Relaxed structures: Nb on InAs(001)

The contact is strained to fit the semiconductor's face, in one or more orientations, and the learned potential PET-MAD chose the terminations. DFT then relaxed each cell, with the semiconductor's middle held.

A periodic cell with two interfaces (As38In33Nb64), relaxed in r2SCAN:
135
Lattice="4.319 8.6379 0 -8.6379 4.319 0 0.4869 -0.8335 33.2621" pbc="T T T"
In -2.159 2.159 0.763
In -6.478 6.478 0.763
In -2.16 6.478 0.763
In 2.159 6.478 0.763
In -2.159 10.797 0.763
As -6.478 4.319 2.291
As -2.16 4.319 2.291
As 2.159 4.319 2.291
As -2.159 8.638 2.291
As 2.159 8.638 2.291
In 0 0 3.817
In -4.319 4.319 3.817
In 0 4.319 3.817
In -4.319 8.638 3.817
In 0 8.638 3.817
As -4.319 2.159 5.344
As 0 2.159 5.344
As -4.319 6.478 5.344
As 0 6.478 5.344
As -4.319 10.797 5.344
In -2.165 1.381 6.75
In 2.164 7.183 6.748
In -2.171 7.055 6.816
In -2.157 10.648 6.759
In -6.49 5.882 6.994
In -2.043 4.251 7.546
In -7.099 3.647 8.983
In -1.757 8.908 9.01
As 2.627 6.814 9.444
As -2.873 1.346 9.515
As 0.413 2.437 9.521
As -4.886 7.91 9.498
As -3.975 4.56 9.556
As -0.626 5.702 9.56
Nb 1.522 4.618 10.584
Nb -6.022 5.801 10.64
Nb -2.822 6.701 10.644
Nb -0.7 0.34 10.663
Nb -4.912 2.441 10.741
Nb -1.718 3.519 10.661
Nb 0.466 7.824 10.671
Nb -3.957 10.053 10.704
Nb -7.132 3.559 12.157
Nb -1.732 8.91 12.167
Nb -2.808 1.369 12.316
Nb 0.452 2.466 12.303
Nb -3.878 4.621 12.305
Nb -0.642 5.67 12.31
Nb 2.59 6.755 12.275
Nb -4.966 7.851 12.287
Nb -0.631 0.264 13.845
Nb -4.991 2.423 13.821
Nb -6.057 5.673 13.846
Nb -2.787 6.781 13.845
Nb -3.863 10.022 13.797
Nb -1.712 3.525 13.868
Nb 1.517 4.61 13.87
Nb 0.428 7.846 13.852
Nb -7.112 3.518 15.406
Nb -4.968 7.829 15.44
Nb -1.716 8.91 15.445
Nb -2.793 1.35 15.502
Nb 0.446 2.443 15.465
Nb -3.872 4.598 15.457
Nb -0.645 5.678 15.479
Nb 2.594 6.759 15.466
Nb -0.602 0.273 17.041
Nb -4.965 2.45 17.014
Nb -1.714 3.516 17.046
Nb -2.811 6.75 17.038
Nb 0.448 7.838 17.036
Nb -3.866 9.992 16.991
Nb 1.534 4.582 17.064
Nb -6.032 5.664 17.051
Nb -7.099 3.532 18.628
Nb -4.94 7.825 18.628
Nb -1.672 8.909 18.645
Nb -2.79 1.356 18.661
Nb 0.444 2.437 18.653
Nb -3.856 4.594 18.661
Nb -0.616 5.683 18.658
Nb 2.594 6.771 18.652
Nb -3.855 10 20.119
Nb -0.621 0.285 20.197
Nb -4.934 2.462 20.19
Nb -1.702 3.52 20.243
Nb 1.543 4.584 20.188
Nb -6.016 5.682 20.213
Nb -2.771 6.758 20.193
Nb 0.465 7.842 20.298
Nb -2.783 1.398 21.794
Nb -0.603 5.648 21.803
Nb 2.63 6.749 21.798
Nb -1.692 8.93 21.795
Nb 0.47 2.424 21.935
Nb -7.111 3.539 21.923
Nb -3.859 4.619 21.916
Nb -4.912 7.817 21.915
As -3.85 9.995 22.83
As -4.968 2.384 22.941
As 1.583 4.658 22.93
As -0.735 0.282 22.963
As -6.013 5.678 23.032
As -2.652 6.762 22.955
As -1.69 3.526 23.074
In 0.476 7.818 24.044
In -7.588 3.507 24.887
In -4.433 7.812 24.89
In -3.676 3.411 25.11
In 0.344 3.565 25.097
As 0.445 5.899 26.295
As 0.53 9.712 26.29
As 0.501 1.323 26.427
As -3.848 5.664 26.418
As -3.831 9.974 26.386
In -1.673 1.326 27.918
In -5.992 5.645 27.918
In -1.673 5.645 27.918
In 2.646 5.645 27.918
In -1.673 9.964 27.918
As -5.992 3.485 29.445
As -1.673 3.485 29.445
As -5.992 7.804 29.445
As -1.673 7.804 29.445
As 2.646 7.804 29.445
In -3.832 3.485 30.972
In 0.487 3.485 30.972
In -3.832 7.804 30.972
In 0.487 7.804 30.972
In -3.832 12.123 30.972
As 0.487 1.326 32.499
As -3.832 5.645 32.499
As 0.487 5.645 32.499
As -3.832 9.964 32.499
As 0.487 9.964 32.499

A periodic cell with two interfaces (As39In33Nb72), relaxed in r2SCAN:
144
Lattice="4.319 8.6379 0 -8.6379 4.319 0 1.1776 3.9377 34.3654" pbc="T T T"
In -2.159 2.159 0.763
In -6.478 6.478 0.763
In -2.16 6.478 0.763
In 2.159 6.478 0.763
In -2.159 10.797 0.763
As -6.478 4.319 2.291
As -2.16 4.319 2.291
As -6.478 8.638 2.291
As -2.16 8.638 2.291
As 2.16 8.638 2.291
In -4.319 4.319 3.818
In 0 4.319 3.818
In -4.319 8.638 3.818
In 0 8.638 3.818
In -4.319 12.957 3.818
As 0 2.159 5.344
As -4.319 6.478 5.344
As 0 6.478 5.344
As -4.319 10.797 5.344
As 0 10.797 5.344
In -2.153 7.181 6.637
In -6.45 7.266 6.839
In 2.124 5.877 6.939
In 2.163 10.561 6.914
In -2.171 10.736 6.869
In -1.909 4.586 7.703
In -3.013 12.551 8.912
In -1.767 8.499 9.067
As -6.016 6.771 9.615
As 1.245 6.865 9.554
As 2.644 9.707 9.574
As -0.202 3.969 9.739
As -4.402 9.786 9.751
As -0.37 11.164 9.82
As -3.206 5.475 9.873
Nb 0.455 1.777 10.896
Nb -2.425 3.234 10.92
Nb 1.966 4.706 10.876
Nb -0.935 6.185 10.872
Nb 0.514 8.996 10.947
Nb 3.382 7.591 10.962
Nb -5.321 4.692 11.121
Nb -3.889 7.588 11.069
Nb -2.397 10.462 11.272
Nb -0.245 3.974 12.6
Nb 1.216 6.849 12.624
Nb -3.112 5.434 12.705
Nb -6.015 6.853 12.69
Nb -1.662 8.285 12.702
Nb -4.562 9.737 12.713
Nb 2.649 9.722 12.659
Nb -0.218 11.168 12.742
Nb -3.136 12.622 12.746
Nb 0.476 1.817 14.33
Nb -2.387 3.272 14.309
Nb 1.906 4.694 14.29
Nb -0.947 6.151 14.292
Nb 0.511 9.005 14.334
Nb -5.271 4.706 14.394
Nb -3.843 7.587 14.38
Nb 3.361 7.553 14.354
Nb -2.377 10.45 14.39
Nb -0.244 3.979 16.006
Nb -3.103 5.459 16.049
Nb 1.218 6.85 16.038
Nb 2.669 9.727 16.046
Nb -6.019 6.877 16.072
Nb -1.645 8.323 16.087
Nb -4.553 9.735 16.093
Nb -0.2 11.19 16.072
Nb -3.103 12.62 16.116
Nb -0.943 6.171 17.734
Nb 0.543 9.024 17.739
Nb 1.943 11.929 17.722
Nb 1.897 4.701 17.772
Nb -3.833 7.62 17.762
Nb -2.339 10.488 17.815
Nb 4.81 10.454 17.763
Nb -5.248 11.874 17.782
Nb -0.932 13.382 17.789
Nb -0.263 4.008 19.45
Nb -3.104 5.502 19.468
Nb 1.222 6.844 19.478
Nb -6.019 6.899 19.51
Nb -1.619 8.367 19.464
Nb 2.688 9.713 19.475
Nb -4.537 9.756 19.509
Nb -0.16 11.238 19.472
Nb -3.065 12.608 19.513
Nb -0.96 6.191 21.142
Nb -3.842 7.676 21.113
Nb 0.554 9.05 21.091
Nb 1.962 11.973 21.098
Nb -3.835 14.786 21.128
Nb -6.776 9.01 21.197
Nb -2.312 10.511 21.161
Nb -5.224 11.829 21.175
Nb -0.919 13.398 21.167
Nb -1.621 8.393 22.691
Nb 2.693 9.703 22.702
Nb -3.141 5.618 22.764
Nb -6.032 6.889 22.788
Nb 1.207 6.826 22.859
Nb -0.004 11.364 22.889
Nb -4.471 9.654 23.013
Nb -3.041 12.599 23.005
Nb -0.507 4.006 23.101
As 0.547 9.114 23.962
As -3.9 14.772 23.966
As -1.077 6.341 24.106
As -6.723 8.983 24.073
As -2.194 10.453 24.053
As -5.262 11.868 24.186
As -0.848 13.532 24.196
In -3.629 8.149 25.603
In 1.688 12.556 25.601
In -3.112 12.485 26.079
In 0.293 3.912 26.17
In 1.52 8.254 26.288
As -3.149 6.051 27.331
As 1.177 6.025 27.542
As -3.149 10.233 27.479
As 1.213 10.567 27.461
As -3.15 14.736 27.493
In -0.982 6.097 29.021
In -5.301 10.416 29.021
In -0.982 10.416 29.021
In 3.337 10.416 29.021
In -0.982 14.735 29.021
As -5.301 8.257 30.548
As -0.982 8.257 30.548
As 3.337 8.257 30.548
As -0.982 12.576 30.548
As 3.337 12.576 30.548
In 1.178 3.938 32.075
In -3.141 8.257 32.075
In 1.178 8.257 32.075
In -3.141 12.576 32.075
In 1.178 12.576 32.075
As -3.141 6.097 33.602
As 1.178 6.097 33.602
As -3.141 10.416 33.602
As 1.178 10.416 33.602
As -3.141 14.735 33.602
